Relaxed structures from a DFT study of Sn on Hf's site next to interstitial O in HfO2 (P21/c)

They can include metastable forms, forms that only their symmetry keeps from distorting, and reference structures, such as a clean host or a free molecule. Many lattices were held, and may come from another functional. Learned potentials proposed many of the starting structures, and made any amorphous part.

A supercell with the defect (31 Hf, 65 O and 1 Sn atoms, charge +2), relaxed in r2SCAN:
97
Lattice="1.7293 0 -10.4475 9.3624 0 5.2101 -5.1136 -10.3633 0.0068" pbc="T T T"
O -1.315 -8.492 -9.489
Hf -2.574 -10.263 -8.859
O -0.96 -6.226 -8.751
O 4.363 -0.783 -8.711
O -1.275 -7.566 -8.297
O 1.12 -9.04 -7.962
O 0.995 -3.87 -7.92
O 1.442 -6.483 -7.751
O 1.54 -1.355 -7.731
O -1.787 -9.554 -6.992
O 3.33 -4.323 -7.018
Hf 5.057 -5.39 -6.775
Hf 5.094 -0.207 -6.765
Sn -0.028 -5.317 -6.675
Hf 2.188 -7.993 -6.309
Hf 2.195 -2.799 -6.285
Hf 7.284 -2.821 -6.339
O 3.917 -6.928 -6.057
O 3.915 -1.723 -6.061
O -1.2 -6.846 -6.007
O 0.616 -9.106 -5.353
O 5.842 -9.115 -5.314
O 0.623 -3.928 -5.303
O 5.669 -3.904 -5.344
O 1.138 -6.435 -5.106
O 6.204 -6.425 -5.141
O 6.224 -1.262 -5.133
O 1.115 -1.244 -5.103
O 8.041 -3.574 -4.461
O -2.19 -8.605 -4.403
O 2.929 -8.641 -4.42
O 2.904 -3.414 -4.391
Hf 9.713 -2.418 -4.165
Hf -0.447 -7.55 -4.127
Hf 4.637 -7.561 -4.143
Hf -0.444 -2.372 -4.118
Hf 4.623 -2.324 -4.145
Hf 1.754 -10.165 -3.714
Hf -3.37 -10.122 -3.684
Hf 1.769 -4.97 -3.676
Hf 6.679 -4.899 -3.739
O -1.634 -6.05 -3.407
O 3.497 -6.024 -3.441
O 8.589 -0.892 -3.431
O 3.476 -0.809 -3.427
O 0.201 -9.031 -2.73
O 5.296 -9.023 -2.726
O 0.188 -3.836 -2.706
O 5.251 -3.806 -2.721
O 0.684 -6.517 -2.509
O 5.761 -6.485 -2.51
O 0.696 -1.318 -2.484
O 5.791 -1.329 -2.52
O 7.602 -4.323 -1.895
O 2.509 -9.519 -1.816
O 2.479 -4.34 -1.769
O -2.63 -9.472 -1.709
Hf -0.891 -5.387 -1.544
Hf 4.214 -5.389 -1.508
Hf 4.22 -0.217 -1.538
Hf 9.331 -0.217 -1.524
Hf 1.373 -7.999 -1.138
Hf 6.439 -7.969 -1.093
Hf 1.324 -2.803 -1.085
Hf 6.452 -2.794 -1.092
O -2.028 -6.92 -0.767
O 3.074 -6.934 -0.841
O 3.064 -1.742 -0.835
O 8.173 -1.727 -0.811
O -0.219 -9.104 -0.124
O 4.869 -9.1 -0.114
O -0.25 -3.942 -0.093
O 4.876 -3.91 -0.112
O 0.332 -6.422 0.096
O 5.354 -6.43 0.102
O 0.209 -1.291 0.124
O 5.378 -1.246 0.09
O 2.056 -8.632 0.802
O 7.205 -3.466 0.775
O 2.052 -3.405 0.838
Hf -1.057 -7.601 1.017
Hf 3.784 -7.556 1.067
Hf 3.803 -2.362 1.068
Hf 0.943 -10.182 1.538
Hf 6.015 -4.953 1.502
Hf 0.906 -4.923 1.523
O 2.602 -6.036 1.786
O 7.756 -0.875 1.817
O 4.432 -9.005 2.502
O 4.426 -3.849 2.492
O 4.921 -6.503 2.698
O 4.919 -1.345 2.698
O 1.657 -9.51 3.443
O 6.748 -4.314 3.391
Hf 8.485 -0.223 3.715
Hf 5.546 -7.911 4.067
O 7.274 -1.741 4.406

A supercell with the defect (31 Hf, 65 O and 1 Sn atoms, charge +2), relaxed in HSE06:
97
Lattice="1.7293 0 -10.4475 9.3624 0 5.2101 -5.1136 -10.3633 0.0068" pbc="T T T"
O -1.321 -8.459 -9.46
Hf -2.577 -10.271 -8.848
O -0.974 -6.262 -8.754
O 4.357 -0.792 -8.698
O -1.295 -7.573 -8.318
O 1.133 -9.035 -7.969
O 1.007 -3.869 -7.924
O 1.423 -6.476 -7.744
O 1.533 -1.349 -7.723
O -1.791 -9.561 -6.99
O 3.343 -4.306 -7.035
Hf 5.054 -5.391 -6.776
Hf 5.086 -0.209 -6.762
Sn -0.028 -5.318 -6.672
Hf 2.192 -7.995 -6.306
Hf 2.199 -2.8 -6.283
Hf 7.288 -2.82 -6.341
O 3.906 -6.91 -6.04
O -1.204 -6.83 -5.99
O 3.91 -1.717 -6.046
O 0.628 -9.106 -5.36
O 5.683 -3.905 -5.35
O 5.864 -9.118 -5.32
O 0.631 -3.933 -5.312
O 1.133 -6.44 -5.097
O 6.192 -6.426 -5.139
O 6.213 -1.263 -5.126
O 1.105 -1.248 -5.094
O 8.048 -3.583 -4.478
O 2.945 -8.662 -4.442
O -2.181 -8.614 -4.413
O 2.913 -3.431 -4.407
Hf 9.707 -2.419 -4.165
Hf 4.635 -7.559 -4.144
Hf -0.45 -7.547 -4.127
Hf -0.447 -2.372 -4.117
Hf 4.621 -2.325 -4.145
Hf 1.76 -10.166 -3.714
Hf -3.364 -10.121 -3.683
Hf 1.774 -4.972 -3.675
Hf 6.689 -4.9 -3.744
O -1.642 -6.061 -3.392
O 3.487 -6.044 -3.423
O 8.581 -0.908 -3.411
O 3.469 -0.823 -3.413
O 0.215 -9.032 -2.737
O 5.304 -9.023 -2.733
O 0.201 -3.837 -2.713
O 5.267 -3.81 -2.73
O 0.675 -6.515 -2.502
O 5.756 -6.482 -2.506
O 0.687 -1.315 -2.474
O 5.783 -1.328 -2.514
O 7.62 -4.314 -1.914
O 2.524 -9.501 -1.835
O 2.493 -4.323 -1.787
O -2.621 -9.459 -1.724
Hf -0.895 -5.387 -1.546
Hf 4.214 -5.391 -1.509
Hf 4.218 -0.217 -1.54
Hf 9.328 -0.216 -1.522
Hf 1.379 -7.999 -1.14
Hf 6.45 -7.971 -1.091
Hf 1.33 -2.804 -1.084
Hf 6.46 -2.795 -1.094
O -2.026 -6.917 -0.761
O 3.064 -6.917 -0.824
O 3.057 -1.725 -0.819
O 8.163 -1.71 -0.792
O -0.213 -9.097 -0.13
O 4.881 -9.099 -0.119
O -0.238 -3.941 -0.099
O 4.889 -3.907 -0.122
O 0.331 -6.423 0.105
O 5.345 -6.43 0.108
O 0.198 -1.294 0.135
O 5.371 -1.246 0.096
O 2.07 -8.651 0.781
O 7.217 -3.482 0.756
O 2.065 -3.419 0.821
Hf -1.048 -7.597 1.014
Hf 3.78 -7.556 1.065
Hf 3.802 -2.359 1.066
Hf 0.95 -10.182 1.541
Hf 6.02 -4.951 1.5
Hf 0.912 -4.917 1.524
O 2.593 -6.052 1.803
O 7.746 -0.893 1.836
O 4.445 -9.004 2.495
O 4.439 -3.85 2.484
O 4.913 -6.502 2.705
O 4.909 -1.343 2.704
O 1.671 -9.494 3.425
O 6.759 -4.299 3.374
Hf 8.483 -0.224 3.717
Hf 5.551 -7.909 4.062
O 7.264 -1.726 4.424

A supercell with the defect (31 Hf, 65 O and 1 Sn atoms, charge +2), relaxed in PBEsol:
97
Lattice="1.7293 0 -10.4475 9.3624 0 5.2101 -5.1136 -10.3633 0.0068" pbc="T T T"
O -1.308 -8.525 -9.521
Hf -2.572 -10.253 -8.862
O -0.979 -6.231 -8.754
O 4.358 -0.795 -8.702
O -1.261 -7.541 -8.289
O 1.12 -9.045 -7.958
O 1.001 -3.863 -7.917
O 1.435 -6.486 -7.754
O 1.538 -1.353 -7.732
O -1.78 -9.547 -7.001
O 3.334 -4.321 -7.022
Hf 5.058 -5.396 -6.777
Hf 5.098 -0.213 -6.765
Sn -0.024 -5.315 -6.667
Hf 2.185 -7.999 -6.31
Hf 2.196 -2.8 -6.287
Hf 7.282 -2.827 -6.339
O 3.911 -6.926 -6.055
O 3.91 -1.717 -6.055
O -1.201 -6.857 -6.013
O 0.616 -9.107 -5.349
O 5.831 -9.115 -5.314
O 0.629 -3.922 -5.295
O 5.665 -3.901 -5.348
O 1.135 -6.433 -5.102
O 6.2 -6.424 -5.145
O 6.223 -1.261 -5.135
O 1.114 -1.242 -5.104
O 8.04 -3.572 -4.46
O -2.188 -8.607 -4.408
O 2.928 -8.639 -4.421
O 2.907 -3.414 -4.392
Hf 9.715 -2.411 -4.164
Hf -0.444 -7.551 -4.124
Hf 4.637 -7.557 -4.144
Hf -0.441 -2.366 -4.116
Hf 4.624 -2.317 -4.144
Hf 1.751 -10.159 -3.713
Hf -3.373 -10.117 -3.685
Hf 1.769 -4.963 -3.673
Hf 6.669 -4.893 -3.745
O -1.634 -6.052 -3.408
O 3.496 -6.023 -3.438
O 8.586 -0.89 -3.429
O 3.473 -0.81 -3.424
O 0.2 -9.03 -2.727
O 5.295 -9.022 -2.725
O 0.189 -3.835 -2.702
O 5.249 -3.803 -2.717
O 0.684 -6.519 -2.508
O 5.762 -6.487 -2.515
O 0.696 -1.318 -2.485
O 5.79 -1.329 -2.521
O 7.597 -4.328 -1.899
O 2.511 -9.518 -1.817
O 2.483 -4.338 -1.77
O -2.626 -9.469 -1.717
Hf -0.888 -5.394 -1.54
Hf 4.217 -5.394 -1.506
Hf 4.222 -0.224 -1.536
Hf 9.333 -0.222 -1.524
Hf 1.37 -8.003 -1.134
Hf 6.433 -7.976 -1.098
Hf 1.32 -2.808 -1.083
Hf 6.45 -2.798 -1.091
O -2.037 -6.916 -0.761
O 3.071 -6.932 -0.837
O 3.059 -1.739 -0.83
O 8.171 -1.728 -0.809
O -0.217 -9.109 -0.122
O 4.869 -9.1 -0.113
O -0.251 -3.942 -0.091
O 4.878 -3.912 -0.11
O 0.327 -6.423 0.094
O 5.355 -6.43 0.099
O 0.209 -1.29 0.123
O 5.377 -1.248 0.089
O 2.059 -8.632 0.801
O 7.209 -3.468 0.774
O 2.055 -3.411 0.834
Hf -1.068 -7.61 1.017
Hf 3.787 -7.552 1.069
Hf 3.804 -2.361 1.069
Hf 0.941 -10.178 1.537
Hf 0.901 -4.922 1.522
Hf 6.014 -4.95 1.502
O 2.597 -6.04 1.788
O 7.753 -0.875 1.82
O 4.431 -9.007 2.504
O 4.428 -3.851 2.492
O 4.919 -6.505 2.696
O 4.92 -1.348 2.697
O 1.657 -9.51 3.441
O 6.751 -4.315 3.391
Hf 8.485 -0.229 3.715
Hf 5.541 -7.921 4.072
O 7.271 -1.741 4.408

A supercell with the defect (31 Hf, 65 O and 1 Sn atoms, charge +2), relaxed in RPBE:
97
Lattice="1.7293 0 -10.4475 9.3624 0 5.2101 -5.1136 -10.3633 0.0068" pbc="T T T"
O -1.3 -8.518 -9.514
Hf -2.57 -10.257 -8.864
O -0.947 -6.206 -8.771
O 4.383 -0.753 -8.741
O -1.263 -7.545 -8.296
O 1.109 -9.039 -7.953
O 0.979 -3.867 -7.911
O 1.463 -6.487 -7.762
O 1.551 -1.365 -7.742
O -1.8 -9.567 -6.97
O 3.307 -4.361 -6.982
Hf 5.061 -5.391 -6.775
Hf 5.099 -0.206 -6.769
Sn -0.028 -5.32 -6.672
Hf 2.184 -7.991 -6.312
Hf 2.191 -2.8 -6.286
Hf 7.28 -2.823 -6.338
O 3.943 -6.968 -6.095
O 3.931 -1.749 -6.093
O -1.196 -6.87 -6.021
O 0.599 -9.108 -5.345
O 5.82 -9.113 -5.301
O 0.612 -3.927 -5.288
O 5.649 -3.904 -5.337
O 1.148 -6.429 -5.118
O 6.219 -6.422 -5.147
O 6.239 -1.258 -5.144
O 1.129 -1.238 -5.114
O -2.213 -8.578 -4.371
O 2.898 -8.598 -4.381
O 8.025 -3.554 -4.431
O 2.879 -3.377 -4.356
Hf 9.717 -2.416 -4.166
Hf -0.445 -7.554 -4.125
Hf 4.638 -7.562 -4.144
Hf -0.44 -2.37 -4.118
Hf 4.624 -2.321 -4.147
Hf 1.749 -10.164 -3.715
Hf -3.378 -10.124 -3.683
Hf 1.766 -4.968 -3.676
Hf 6.665 -4.899 -3.735
O 3.524 -5.98 -3.481
O 8.611 -0.855 -3.469
O 3.495 -0.777 -3.459
O -1.613 -6.019 -3.437
O 0.185 -9.03 -2.721
O 5.28 -9.022 -2.717
O 0.173 -3.83 -2.696
O 5.23 -3.8 -2.708
O 0.7 -6.524 -2.521
O 5.764 -6.493 -2.514
O 0.711 -1.322 -2.492
O 5.805 -1.334 -2.531
O 7.574 -4.351 -1.867
O 2.482 -9.561 -1.778
O -2.648 -9.502 -1.684
O 2.451 -4.379 -1.731
Hf -0.887 -5.387 -1.544
Hf 4.213 -5.388 -1.505
Hf 4.222 -0.221 -1.54
Hf 9.335 -0.221 -1.527
Hf 1.371 -8.001 -1.139
Hf 6.423 -7.971 -1.086
Hf 1.318 -2.803 -1.082
Hf 6.447 -2.793 -1.089
O 3.101 -6.975 -0.878
O 3.083 -1.776 -0.867
O -2.014 -6.942 -0.793
O 8.198 -1.767 -0.848
O -0.224 -9.117 -0.122
O 4.85 -9.106 -0.103
O -0.266 -3.945 -0.083
O 4.859 -3.915 -0.101
O 0.345 -6.415 0.08
O 5.365 -6.425 0.096
O 0.223 -1.285 0.114
O 5.39 -1.244 0.082
O 2.025 -8.587 0.842
O 7.182 -3.429 0.812
O 2.026 -3.367 0.876
Hf -1.051 -7.607 1.011
Hf 3.784 -7.555 1.071
Hf 3.803 -2.363 1.069
Hf 0.939 -10.184 1.537
Hf 6.011 -4.952 1.505
Hf 0.902 -4.924 1.525
O 2.627 -5.997 1.75
O 7.785 -0.83 1.779
O 4.414 -9.003 2.514
O 4.41 -3.845 2.502
O 4.934 -6.505 2.688
O 4.935 -1.349 2.688
O 6.725 -4.349 3.425
O 1.63 -9.548 3.482
Hf 8.487 -0.22 3.716
Hf 5.545 -7.917 4.069
O 7.297 -1.775 4.37
